Relaxed structures: In0.3125Al0.6875As0.1875P0.8125/GaAs on GaAs(001)

Each layer is strained to the substrate's lattice, and an alloy is one quasirandom cell.

A superlattice of the two layers (Al15As28Ga24In9P20), relaxed in r2SCAN:
96
Lattice="7.9917 0 0 0 7.9917 0 0 0 33.7629" pbc="T T T"
Al 0.076 4.008 0.741
In 3.927 4.005 0.737
In 0.026 7.973 0.763
In 3.969 7.975 0.768
As 6.091 4.094 2.152
P 5.992 7.899 2.249
P 1.997 0.003 2.345
P 1.903 3.994 2.275
Al 1.984 2.002 3.627
Al 1.981 5.992 3.616
Al 6.003 6.018 3.63
In 6 1.985 3.657
P 3.998 5.995 4.936
P 7.984 6.008 4.953
P 0.108 1.988 5.059
P 3.884 1.995 5.055
Al 0.036 4.021 6.276
Al 3.957 4.027 6.289
Al 0.004 7.971 6.319
Al 3.991 7.959 6.332
P 1.988 4.099 7.593
P 1.98 7.891 7.61
P 6.016 0.008 7.677
As 6.002 3.984 7.658
In 1.982 2.004 9.023
Al 1.937 5.989 8.986
Al 6.058 6.02 9.025
Al 6.016 1.968 9.075
As 3.974 6.01 10.298
P 4.084 1.976 10.42
P 0.026 5.91 10.391
P 7.91 2.076 10.504
Al 0.042 4.024 11.855
In 3.952 3.994 11.906
In 0.012 7.956 11.912
In 3.977 7.985 11.959
As 6.104 4.118 13.327
P 1.882 3.994 13.383
P 6.003 7.88 13.43
P 1.98 0.006 13.501
Al 1.964 2.023 14.76
In 6.015 1.99 14.795
Al 1.972 5.975 14.752
Al 6.006 6.015 14.827
P 0.014 5.997 16.129
P 3.971 5.979 16.085
P 0.105 2.001 16.213
P 3.883 2.016 16.156
Ga 3.96 7.981 17.428
Ga 0.019 4.014 17.475
Ga 3.97 4.011 17.454
Ga 0.029 7.977 17.473
As 5.98 0 18.83
As 5.985 3.999 18.847
As 2 4.016 18.897
As 2.007 7.975 18.895
Ga 2 1.999 20.275
Ga 5.988 1.996 20.252
Ga 2.001 5.995 20.306
Ga 5.988 5.998 20.257
As 4 1.998 21.678
As 7.984 1.997 21.672
As 4.007 5.995 21.691
As 7.979 5.996 21.683
Ga 4 0.003 23.09
Ga 7.987 0.002 23.088
Ga 4.001 3.994 23.091
Ga 7.987 3.994 23.088
As 1.998 0 24.493
As 5.993 0.001 24.499
As 1.999 3.995 24.496
As 5.993 3.994 24.502
Ga 2.001 1.996 25.904
Ga 5.993 1.996 25.905
Ga 2.001 5.996 25.905
Ga 5.992 5.995 25.905
As 4 1.991 27.317
As 7.99 1.996 27.303
As 3.999 6 27.321
As 7.991 5.995 27.307
Ga 4.004 0.002 28.744
Ga 7.988 0.002 28.711
Ga 0 3.993 28.706
Ga 4.001 3.992 28.716
As 1.979 0.007 30.123
As 1.996 3.987 30.106
As 6.001 3.992 30.123
As 6.017 0.001 30.156
Ga 1.979 2.003 31.534
Ga 1.983 5.987 31.499
Ga 6.019 5.975 31.55
Ga 6.022 2.013 31.558
As 3.988 1.985 32.9
As 3.974 6 32.87
As 0.018 2.085 32.998
As 0.034 5.898 32.962
